Relaxed structures from a DFT study of these cases:
- an O vacancy with added F near the interface of amorphous Al2O3 on amorphous InGaZnO4
- an O vacancy near the interface of amorphous Al2O3 on amorphous InGaZnO4

They can include metastable forms and reference structures, such as a clean host or a free molecule. Learned potentials proposed many of the starting structures, and made any amorphous part.

A periodic cell (Al52FGa20In20O157Zn20, charge +1), relaxed in r2SCAN:
270
Lattice="11 0 0 0 11 0 0 0 25.6374" pbc="T T T"
O 7.59 9.5 0.241
O 0.284 9.918 0.215
Ga 8.328 3.759 0.278
In 2.561 3.965 0.468
O 5.666 7.245 0.591
Zn 6.918 0.254 0.712
Zn 3.518 0.565 0.69
Ga 5.677 5.334 1.078
O 8.941 5.351 1.06
In 3.576 7.562 1.056
O 1.429 7.718 1.054
In 9.432 9.099 1.07
O 5.807 3.27 1.217
O 3.824 5.432 1.233
In 10.951 6.148 1.155
O 3.061 2.236 1.633
O 9.091 2.679 1.594
Zn 10.999 2.89 1.63
O 3.346 9.831 1.594
O 0.393 0.962 1.724
Zn 1.468 9.663 1.828
O 0.928 4.482 2.161
O 5.817 0.302 2.365
O 9.659 7.535 2.527
O 8.795 10.604 2.466
Ga 5.811 2.132 2.599
O 6.379 5.598 2.844
Zn 8.441 5.815 2.938
Ga 10.37 0.305 3.093
O 4.306 7.714 3.071
Ga 2.839 2.044 3.437
Zn 8.873 2.886 3.501
O 0.403 9.723 3.48
In 4.266 9.892 3.5
O 1.069 6.73 3.662
O 7.183 2.094 3.822
O 4.592 2.688 3.9
Zn 4.999 4.705 3.986
Ga 1.338 4.886 3.961
Ga 10.742 7.975 3.973
O 2.881 0.368 4.134
In 7.382 10.93 4.144
O 9.349 4.572 4.239
Zn 2.886 7.125 4.26
In 6.029 7.342 4.303
O 1.616 3.021 4.35
O 10.112 1.474 4.484
O 3.208 5.194 4.55
O 6.022 9.404 4.469
O 7.924 6.903 5
Zn 1.593 10.193 5.041
O 2.955 8.839 5.122
Ga 5.703 2.433 5.522
O 6.178 4.237 5.52
O 8.772 10.068 5.481
Zn 0.129 2.968 5.67
O 10.653 8.124 5.768
O 6.579 0.902 5.943
O 0.853 4.933 5.886
In 8.285 4.994 5.96
O 5.043 6.831 6.121
In 2.788 4.074 6.392
In 9.769 0.558 6.488
O 4.128 2.345 6.592
In 8.662 8.241 6.592
O 0.822 10.753 6.737
Zn 0.285 6.546 6.754
In 3.864 8.302 6.939
O 9.715 2.643 7.018
Zn 2.724 0.947 7.114
O 1.486 2.546 7.181
O 4.13 10.409 7.308
Zn 5.652 5.408 7.37
O 9.399 6.309 7.39
O 1.731 7.697 7.624
In 6.347 10.824 7.67
O 7.422 4.437 7.785
O 7.037 8.815 7.802
Ga 0.806 9.309 7.921
O 4.003 4.527 8.033
O 8.432 0.417 8.139
In 8.077 2.555 8.502
O 6.068 1.881 8.64
Ga 4.405 2.725 8.553
O 10.117 9.058 8.667
In 0.239 3.058 8.815
Zn 8.518 5.527 9.027
O 4.188 8.329 9.044
O 3.317 1.185 9.122
Ga 3.866 10.228 9.216
O 5.946 6.119 9.264
O 1.952 9.78 9.361
O 10.933 1.129 9.563
O 9.416 3.808 9.639
Zn 2.264 7.612 9.589
In 6.305 8.154 9.664
O 5.685 10.392 9.81
O 1.708 3.921 9.99
In 9.354 10.904 9.989
Zn 1.637 0.53 10.13
O 8.328 7.066 10.245
Ga 9.993 7.909 10.187
Ga 4.709 5.288 10.325
O 4.552 3.423 10.378
O 0.506 6.942 10.411
Zn 6.098 1.267 10.549
O 8.053 1.482 10.581
O 3.219 6.407 10.761
Ga 2.887 3.016 11.169
O 9.762 9.376 11.355
In 1.245 5.348 11.602
O 2.183 1.421 11.706
In 9.176 2.827 11.692
O 3.396 9.341 11.822
O 5.455 5.915 12.012
Zn 7.547 6.26 11.975
Ga 4.243 7.498 11.976
O 5.913 8.472 11.952
O 5.226 1.21 12.236
O 10.969 3.664 12.168
O 8.156 4.517 12.412
Zn 5.019 10.312 12.372
O 2.843 4.232 12.527
O 10.123 1.102 12.799
Ga 0.946 1.307 13.044
O 8.321 7.724 13.235
Ga 9.806 8.929 13.165
Ga 2.286 9.087 13.3
Zn 4.364 4.885 13.415
O 0.556 8.24 13.441
O 3.265 7.337 13.505
Ga 5.937 2.026 13.682
O 0.603 5.564 13.695
O 7.791 2.172 13.8
Ga 6.708 8.414 13.768
O 1.525 10.753 13.85
Al 0.007 3.954 13.912
O 5.879 3.832 14.01
O 6.264 10.169 14.048
Al 7.77 4.037 14.066
O 1.005 2.575 14.362
Al 0.652 6.957 14.687
O 9.523 9.894 14.685
In 9.301 1.015 14.801
O 9.492 3.812 14.851
O 7.485 5.556 15.031
O 3.11 9.231 15.102
O 5.725 7.585 15.207
O 4.134 5.678 15.344
Al 3.651 7.5 15.321
O 5.317 1.427 15.365
Al 1.933 10.457 15.559
Al 6.178 10.902 15.647
O 10.235 7.214 15.683
Al 5.84 5.657 15.8
O 1.992 6.746 15.769
O 3.083 3.373 15.873
Al 8.658 6.465 16.049
Al 1.419 2.483 16.115
Al 2.508 5.034 16.126
O 7.808 0.276 16.225
Al 9.847 8.943 16.213
O 2.314 0.966 16.298
O 8.159 8.201 16.336
O 0.544 9.655 16.35
Al 4.627 2.742 16.403
O 0.731 4.21 16.432
O 10.556 1.826 16.466
Al 9.844 3.537 16.68
O 5.759 4.075 16.749
O 5.514 9.738 16.776
Al 6.489 8.185 16.908
O 8.068 2.779 17.204
O 8.93 5.104 17.194
O 3.949 7.687 17.303
O 6.632 6.347 17.355
Al 7.284 4.296 17.602
Al 7.857 1.135 17.76
O 2.617 5.197 17.899
Al 4.201 9.325 17.865
O 2.735 10.213 17.857
O 4.372 1.942 17.953
Al 1.046 9.541 18.043
Al 2.788 1.07 18.134
O 1.552 2.422 18.142
O 10.112 8.982 18.313
Al 2.761 6.865 18.356
O 10.302 3.451 18.529
Al 1.132 4.282 18.474
O 1.376 7.922 18.584
O 6.476 0.47 18.656
Al 10.867 1.751 18.681
O 6.696 8.451 18.689
O 9.253 0.854 18.771
O 0.103 5.709 18.836
O 0.546 10.986 18.964
Al 7.197 6.753 19.113
Al 9.45 4.999 19.202
Al 10.664 7.376 19.197
O 7.456 4.697 19.321
O 8.927 6.79 19.301
Al 5.158 1.445 19.514
Al 9.706 10.307 19.471
O 4.579 9.335 19.649
Al 6.41 9.912 19.801
O 3.44 0.795 19.915
O 3.488 6.749 19.974
F 8.127 10 20.17
O 1.847 4.251 20.297
O 5.968 6.363 20.347
O 0.442 1.854 20.485
O 5.989 2.794 20.451
Al 4.895 7.748 20.707
Al 0.844 0.138 20.812
Al 6.16 4.61 20.766
O 5.77 0.32 20.942
O 9.749 4.693 20.942
O 0.041 7.449 20.944
O 1.954 9.721 20.859
Al 2.943 5.45 21.033
Al 3.664 10.3 20.992
O 10.293 10.321 21.127
Al 1.281 3.02 21.43
O 6.354 8.775 21.353
O 4.363 4.526 21.643
Al 6.679 1.692 21.745
Al 1.544 8.15 21.739
Al 0.042 5.762 21.778
O 3.71 8.44 21.924
O 1.832 6.33 22.11
O 8.273 2.383 22.229
O 7.149 4.832 22.314
Al 8.857 4.207 22.407
O 2.636 2.409 22.473
O 0.916 0.375 22.601
O 0.466 4.008 22.618
Al 7.261 9.435 22.68
O 3.839 10.946 22.757
Al 4.115 3.275 22.873
Al 10.473 10.195 22.914
O 7.159 0.21 23.082
O 5.529 2.166 23.095
O 9.786 5.93 23.08
O 8.952 9.053 23.086
Al 2.403 0.823 23.303
O 0.664 8.783 23.259
O 5.044 6.596 23.475
Al 5.375 0.218 23.634
Al 4.221 8.098 23.556
Al 6.525 5.778 23.688
Al 8.585 1.621 23.834
Al 9.299 7.428 23.795
O 5.7 9.259 23.954
O 9.927 0.506 24.218
O 9.297 3.553 24.188
O 7.573 7.158 24.189
Al 0.083 3.939 24.308
O 4.072 3.474 24.631
O 2.925 8.26 24.714
O 2.131 0.551 24.974
Al 1.074 8.426 24.991
Al 5.696 2.71 25.102
O 6.62 4.623 25.077
O 7.461 2.014 25.184
O 0.987 5.157 25.189
Al 6.599 8.25 25.208
O 5.187 0.852 25.284
O 0.568 2.582 25.321
O 10.263 7.661 25.259
Al 0.411 0.755 25.491

A periodic cell (Al52FGa20In20O157Zn20, net moment 1 μB), relaxed in r2SCAN:
270
Lattice="11 0 0 0 11 0 0 0 25.6374" pbc="T T T"
O 7.591 9.492 0.189
O 0.296 9.912 0.202
Ga 8.29 3.773 0.318
In 2.564 3.95 0.494
O 5.68 7.187 0.594
Zn 6.999 0.269 0.722
Zn 3.571 0.548 0.702
Ga 5.681 5.303 1.075
O 8.947 5.355 1.076
In 3.57 7.524 1.079
O 1.396 7.719 1.109
In 9.422 9.094 1.053
O 5.84 3.239 1.164
In 10.949 6.142 1.196
O 3.829 5.397 1.28
O 3.079 2.212 1.641
O 9.085 2.678 1.592
Zn 10.988 2.887 1.642
O 3.343 9.805 1.577
O 0.397 0.96 1.724
Zn 1.464 9.647 1.839
O 0.938 4.465 2.167
O 5.805 0.3 2.326
O 8.771 10.631 2.41
O 9.642 7.55 2.525
Ga 5.788 2.131 2.573
O 6.379 5.561 2.844
Zn 8.43 5.829 2.959
Ga 10.351 0.302 3.079
O 4.286 7.695 3.081
Ga 2.83 2.034 3.443
Zn 8.857 2.885 3.508
O 0.383 9.728 3.48
In 4.254 9.877 3.491
O 1.038 6.715 3.672
O 7.162 2.095 3.801
O 4.583 2.689 3.888
Zn 4.98 4.706 3.984
Ga 1.321 4.872 3.976
Ga 10.723 7.979 3.978
O 2.878 0.356 4.131
In 7.362 10.932 4.123
O 9.365 4.567 4.234
Zn 2.858 7.119 4.273
In 6.02 7.326 4.301
O 1.602 3.007 4.353
O 6.018 9.392 4.441
O 10.093 1.475 4.465
O 3.191 5.191 4.564
O 7.927 6.889 4.976
Zn 1.581 10.194 5.044
O 2.941 8.836 5.124
O 8.764 10.061 5.44
Ga 5.694 2.436 5.51
O 6.169 4.238 5.519
Zn 0.122 2.963 5.675
O 10.65 8.132 5.777
O 6.555 0.894 5.923
O 0.842 4.929 5.9
In 8.29 4.982 5.957
O 5.041 6.832 6.127
In 2.781 4.091 6.416
In 9.753 0.553 6.463
O 4.12 2.359 6.592
In 8.643 8.24 6.569
O 0.814 10.762 6.741
Zn 0.271 6.546 6.762
In 3.854 8.3 6.943
O 9.705 2.646 7.012
Zn 2.714 0.949 7.108
O 1.483 2.551 7.191
O 4.12 10.411 7.317
Zn 5.655 5.406 7.363
O 9.383 6.315 7.389
O 1.724 7.693 7.633
In 6.329 10.83 7.661
O 7.412 4.436 7.785
O 7.022 8.826 7.788
Ga 0.796 9.309 7.915
O 8.418 0.421 8.121
O 4.006 4.535 8.064
In 8.07 2.556 8.491
O 6.057 1.875 8.632
Ga 4.398 2.722 8.554
O 10.11 9.064 8.677
In 0.229 3.069 8.811
Zn 8.502 5.536 9.02
O 3.303 1.194 9.129
O 4.179 8.33 9.054
Ga 3.85 10.232 9.223
O 5.952 6.123 9.266
O 1.938 9.788 9.365
O 10.9 1.169 9.632
O 9.405 3.821 9.639
Zn 2.257 7.619 9.595
In 6.306 8.162 9.652
O 5.659 10.396 9.844
O 1.71 3.914 9.998
In 9.333 10.893 9.967
Zn 1.616 0.544 10.121
Ga 9.991 7.909 10.188
Ga 4.7 5.285 10.301
O 8.325 7.066 10.259
O 4.561 3.416 10.39
O 0.508 6.947 10.429
Zn 6.09 1.283 10.543
O 8.041 1.485 10.582
O 3.214 6.402 10.766
Ga 2.893 3.009 11.171
O 9.764 9.376 11.361
In 1.255 5.345 11.596
O 2.185 1.415 11.714
In 9.18 2.838 11.662
O 3.393 9.338 11.821
O 5.449 5.91 12.01
Zn 7.538 6.252 11.964
Ga 4.24 7.493 11.976
O 5.909 8.468 11.981
O 5.224 1.208 12.242
O 10.962 3.677 12.169
Zn 5.041 10.308 12.319
O 8.148 4.512 12.43
O 2.843 4.221 12.54
O 10.116 1.126 12.816
Ga 0.94 1.318 13.04
Ga 9.803 8.921 13.154
O 8.321 7.711 13.261
Ga 2.29 9.103 13.297
Zn 4.376 4.877 13.404
O 3.268 7.354 13.516
O 0.562 8.252 13.451
Ga 5.941 2.013 13.682
O 0.618 5.564 13.703
O 7.787 2.175 13.841
Ga 6.706 8.421 13.772
Al 10.995 3.963 13.908
O 1.513 10.761 13.856
O 5.868 3.816 14.031
Al 7.758 4.036 14.08
O 6.275 10.176 14.064
O 0.986 2.582 14.37
Al 0.667 6.962 14.679
O 9.521 9.898 14.671
In 9.305 1.018 14.8
O 9.488 3.843 14.868
O 7.47 5.56 15.055
O 3.099 9.243 15.123
O 5.731 7.607 15.236
O 4.138 5.692 15.348
Al 3.652 7.512 15.322
O 5.325 1.432 15.376
Al 1.917 10.468 15.562
O 10.249 7.223 15.676
Al 6.186 10.909 15.657
Al 5.835 5.704 15.833
O 1.994 6.757 15.778
O 3.084 3.385 15.868
Al 8.677 6.468 16.026
Al 1.414 2.501 16.113
Al 2.513 5.046 16.121
O 7.82 0.273 16.241
Al 9.846 8.951 16.182
O 2.307 0.982 16.288
O 8.179 8.201 16.341
Al 4.645 2.774 16.379
O 0.728 4.223 16.44
O 0.519 9.68 16.368
O 10.544 1.836 16.487
Al 9.845 3.556 16.686
O 5.761 4.112 16.769
O 5.521 9.754 16.808
Al 6.519 8.216 16.931
O 8.066 2.794 17.216
O 8.925 5.131 17.206
O 3.942 7.696 17.303
O 6.613 6.397 17.395
Al 7.289 4.314 17.616
Al 7.871 1.148 17.763
Al 4.17 9.334 17.848
O 4.393 1.962 17.926
O 2.619 5.204 17.895
O 2.721 10.24 17.851
Al 2.796 1.104 18.108
O 1.551 2.44 18.132
Al 1.036 9.561 18.055
Al 2.75 6.875 18.346
O 10.099 8.999 18.381
O 10.298 3.466 18.534
Al 1.13 4.297 18.472
O 1.373 7.94 18.569
O 6.5 0.483 18.666
Al 10.87 1.769 18.687
O 6.806 8.522 18.713
O 9.239 0.856 18.811
O 0.102 5.729 18.825
O 0.542 0.005 18.97
Al 7.211 6.78 19.137
Al 9.457 5.017 19.216
Al 10.68 7.393 19.228
O 7.464 4.718 19.33
O 8.939 6.804 19.363
Al 5.165 1.496 19.496
Al 9.742 10.337 19.511
O 4.569 9.33 19.633
Al 6.357 9.944 19.767
O 3.413 0.866 19.877
O 3.469 6.763 19.963
O 1.837 4.259 20.286
O 5.961 6.388 20.344
O 0.457 1.869 20.483
O 6.017 2.789 20.458
F 8.086 10.139 20.456
Al 4.862 7.749 20.74
Al 0.908 0.161 20.808
Al 6.16 4.617 20.773
O 5.658 0.325 20.893
O 9.787 4.687 20.942
O 2.035 9.76 20.855
Al 2.942 5.452 21.014
O 0.109 7.466 20.958
Al 3.736 10.423 20.966
O 10.35 10.339 21.145
Al 1.301 3.028 21.438
O 6.312 8.788 21.36
O 4.368 4.539 21.592
Al 6.621 1.678 21.829
Al 0.073 5.773 21.796
Al 1.648 8.163 21.759
O 3.667 8.347 21.98
O 1.853 6.302 22.128
O 8.28 2.339 22.253
O 7.187 4.849 22.289
Al 7.568 9.578 22.251
Al 8.875 4.206 22.391
O 2.678 2.441 22.463
O 0.982 0.415 22.591
O 0.481 4.004 22.632
O 3.875 10.962 22.749
Al 4.131 3.352 22.895
Al 10.584 10.214 22.937
O 7.017 0.099 23.001
O 9.049 9.049 23.016
O 5.6 2.375 23.119
O 9.791 5.936 23.068
Al 2.465 0.863 23.316
O 0.745 8.812 23.264
O 5.029 6.467 23.474
Al 4.158 7.937 23.614
Al 6.561 5.76 23.689
Al 5.354 10.875 23.746
Al 9.283 7.428 23.788
Al 8.728 1.753 23.889
O 9.981 0.525 24.204
O 9.326 3.558 24.187
O 7.57 7.162 24.172
O 5.416 9.139 24.177
Al 0.113 3.952 24.326
O 4.048 3.479 24.658
O 2.846 8.068 24.74
O 2.171 0.557 24.979
Al 5.709 2.659 25.024
Al 1.054 8.379 25.01
O 6.672 4.609 25.068
O 5.207 0.825 25.233
O 7.505 1.973 25.171
O 0.989 5.171 25.212
O 10.267 7.657 25.235
Al 6.571 8.236 25.195
O 0.585 2.582 25.326
Al 0.459 0.749 25.509

A periodic cell (Al52FGa20In20O157Zn20, charge +1), relaxed in r2SCAN:
270
Lattice="11 0 0 0 11 0 0 0 25.6374" pbc="T T T"
O 7.59 9.487 0.207
O 0.295 9.909 0.221
Ga 8.302 3.765 0.318
In 2.576 3.95 0.495
O 5.695 7.191 0.623
Zn 6.973 0.262 0.696
Zn 3.567 0.546 0.694
Ga 5.692 5.304 1.079
O 8.96 5.344 1.091
In 3.58 7.519 1.081
O 1.402 7.715 1.122
In 9.424 9.09 1.057
O 5.846 3.236 1.173
In 10.955 6.139 1.189
O 3.839 5.393 1.3
O 3.084 2.209 1.644
O 9.092 2.671 1.602
Zn 10.996 2.887 1.636
O 3.352 9.808 1.587
O 0.41 0.962 1.734
Zn 1.473 9.644 1.84
O 0.936 4.465 2.182
O 5.823 0.291 2.339
O 8.793 10.61 2.444
O 9.649 7.546 2.535
Ga 5.803 2.123 2.575
O 6.388 5.563 2.858
Zn 8.442 5.821 2.961
Ga 10.369 0.3 3.087
O 4.297 7.696 3.088
Ga 2.843 2.029 3.443
Zn 8.864 2.881 3.509
O 0.402 9.726 3.491
In 4.27 9.878 3.49
O 1.049 6.714 3.694
O 7.172 2.088 3.812
O 4.597 2.682 3.891
Zn 4.987 4.696 3.978
Ga 1.335 4.871 3.979
Ga 10.736 7.981 3.978
O 2.897 0.355 4.143
In 7.376 10.924 4.125
O 9.358 4.559 4.252
Zn 2.871 7.118 4.272
In 6.028 7.324 4.298
O 1.628 3.006 4.369
O 10.108 1.468 4.48
O 6.027 9.39 4.455
O 3.204 5.189 4.567
O 7.928 6.892 4.992
Zn 1.598 10.193 5.043
O 2.952 8.833 5.128
Ga 5.709 2.426 5.508
O 6.175 4.232 5.523
O 8.767 10.06 5.465
Zn 0.129 2.956 5.675
O 10.651 8.127 5.777
O 6.583 0.894 5.934
O 0.85 4.917 5.905
In 8.281 4.986 5.962
O 5.053 6.83 6.127
In 2.789 4.062 6.398
In 9.762 0.549 6.475
O 4.136 2.339 6.59
In 8.655 8.236 6.581
O 0.817 10.752 6.735
Zn 0.28 6.54 6.75
In 3.866 8.296 6.939
O 9.718 2.633 7.021
Zn 2.731 0.941 7.111
O 1.491 2.534 7.191
O 4.133 10.404 7.309
Zn 5.652 5.399 7.366
O 9.392 6.308 7.389
O 1.731 7.691 7.623
In 6.346 10.821 7.66
O 7.42 4.432 7.789
O 7.035 8.813 7.793
Ga 0.804 9.304 7.911
O 4.005 4.522 8.04
O 8.432 0.412 8.134
In 8.08 2.551 8.498
O 6.071 1.875 8.635
Ga 4.411 2.721 8.552
O 10.117 9.06 8.663
In 0.241 3.056 8.815
Zn 8.515 5.527 9.026
O 4.188 8.326 9.046
O 3.326 1.18 9.127
Ga 3.868 10.225 9.217
O 5.947 6.117 9.264
O 1.95 9.779 9.354
O 10.936 1.135 9.581
O 9.416 3.81 9.637
Zn 2.26 7.614 9.586
In 6.306 8.153 9.654
O 5.69 10.384 9.81
O 1.711 3.92 9.991
In 9.356 10.906 9.98
Zn 1.643 0.53 10.128
O 8.325 7.07 10.243
Ga 9.991 7.91 10.177
Ga 4.706 5.289 10.323
O 4.559 3.423 10.379
O 0.503 6.943 10.407
Zn 6.104 1.261 10.538
O 8.056 1.484 10.578
O 3.216 6.411 10.762
Ga 2.895 3.019 11.169
O 9.758 9.377 11.345
In 1.25 5.35 11.593
O 2.187 1.426 11.706
In 9.169 2.839 11.688
O 3.398 9.355 11.813
O 5.45 5.921 12.013
Zn 7.54 6.271 11.971
Ga 4.242 7.504 11.974
O 5.914 8.477 11.963
O 5.235 1.209 12.227
O 10.959 3.682 12.166
O 8.146 4.529 12.417
Zn 5.029 10.314 12.361
O 2.85 4.237 12.526
O 10.121 1.115 12.792
Ga 0.943 1.325 13.035
Ga 9.806 8.935 13.149
O 8.322 7.73 13.24
Ga 2.29 9.112 13.294
Zn 4.371 4.888 13.42
O 0.561 8.259 13.431
O 3.267 7.367 13.508
Ga 5.95 2.024 13.668
O 0.615 5.578 13.686
O 7.801 2.188 13.801
Ga 6.71 8.428 13.773
O 1.516 10.769 13.849
Al 10.998 3.976 13.908
O 5.875 3.824 14.015
Al 7.758 4.056 14.072
O 6.267 10.183 14.057
O 0.989 2.592 14.356
Al 0.663 6.973 14.669
O 9.521 9.91 14.662
In 9.308 1.029 14.792
O 9.484 3.853 14.856
O 7.471 5.582 15.042
O 3.103 9.256 15.111
O 5.731 7.622 15.228
O 4.142 5.706 15.342
Al 3.652 7.525 15.32
O 5.33 1.446 15.358
Al 1.923 10.48 15.559
O 10.245 7.235 15.663
Al 6.182 10.921 15.653
Al 5.839 5.723 15.834
O 1.993 6.767 15.763
O 3.087 3.399 15.854
Al 8.674 6.48 16.028
Al 1.414 2.511 16.102
Al 2.51 5.056 16.116
O 7.817 0.287 16.228
Al 9.848 8.963 16.179
O 2.315 0.997 16.275
O 8.179 8.218 16.332
Al 4.649 2.788 16.367
O 0.726 4.232 16.42
O 0.522 9.69 16.359
O 10.543 1.845 16.463
Al 9.845 3.563 16.679
O 5.768 4.125 16.756
O 5.52 9.766 16.805
Al 6.523 8.233 16.933
O 8.069 2.8 17.209
O 8.925 5.138 17.199
O 3.94 7.706 17.296
O 6.618 6.414 17.39
Al 7.292 4.318 17.615
Al 7.877 1.154 17.757
Al 4.169 9.344 17.848
O 2.722 10.253 17.839
O 4.401 1.975 17.913
O 2.616 5.213 17.887
Al 1.038 9.57 18.047
Al 2.803 1.119 18.096
O 1.549 2.448 18.122
Al 2.75 6.883 18.344
O 10.1 9.007 18.371
O 10.302 3.473 18.526
Al 1.133 4.304 18.473
O 1.376 7.95 18.566
O 6.505 0.493 18.665
Al 10.875 1.777 18.697
O 6.809 8.533 18.714
O 9.245 0.862 18.805
O 0.105 5.737 18.822
O 0.545 0.008 18.971
Al 7.214 6.79 19.139
Al 9.46 5.025 19.214
Al 10.685 7.402 19.227
O 7.464 4.729 19.327
O 8.943 6.813 19.359
Al 5.172 1.512 19.488
Al 9.746 10.342 19.506
O 4.568 9.341 19.633
Al 6.359 9.955 19.767
O 3.419 0.886 19.864
O 3.47 6.767 19.958
O 1.843 4.261 20.284
O 5.965 6.399 20.349
O 0.463 1.872 20.484
O 6.02 2.8 20.459
F 8.087 10.151 20.459
Al 4.859 7.759 20.736
Al 0.911 0.161 20.809
Al 6.164 4.628 20.776
O 5.656 0.337 20.891
O 9.79 4.695 20.939
O 2.052 9.771 20.864
Al 2.945 5.457 21.013
O 0.118 7.474 20.957
Al 3.746 10.454 20.954
O 10.354 10.336 21.143
Al 1.307 3.031 21.438
O 6.309 8.8 21.362
O 4.373 4.552 21.601
Al 6.622 1.688 21.829
Al 0.075 5.779 21.793
Al 1.661 8.165 21.761
O 3.665 8.319 21.991
O 1.852 6.298 22.13
Al 7.575 9.584 22.244
O 8.285 2.342 22.258
O 7.193 4.852 22.295
Al 8.884 4.208 22.391
O 2.682 2.444 22.47
O 0.979 0.419 22.593
O 0.475 3.998 22.632
O 3.878 10.963 22.747
Al 4.135 3.359 22.899
Al 10.587 10.213 22.934
O 7.02 0.102 23.003
O 9.05 9.051 23.019
O 5.606 2.383 23.125
O 9.799 5.935 23.074
Al 2.466 0.861 23.315
O 0.749 8.813 23.271
O 5.034 6.457 23.53
Al 4.161 7.928 23.623
Al 6.573 5.755 23.7
Al 5.356 10.869 23.741
Al 9.29 7.429 23.789
Al 8.73 1.748 23.89
O 9.984 0.521 24.214
O 9.331 3.555 24.2
O 7.58 7.158 24.185
O 5.416 9.137 24.187
Al 0.119 3.947 24.326
O 4.055 3.479 24.666
O 2.851 8.07 24.755
O 2.17 0.546 24.978
Al 5.716 2.662 25.025
Al 1.059 8.38 25.015
O 6.685 4.607 25.085
O 5.21 0.821 25.235
O 7.508 1.969 25.178
O 0.999 5.163 25.219
O 10.271 7.655 25.244
Al 6.573 8.23 25.199
O 0.593 2.579 25.332
Al 0.459 0.746 25.51
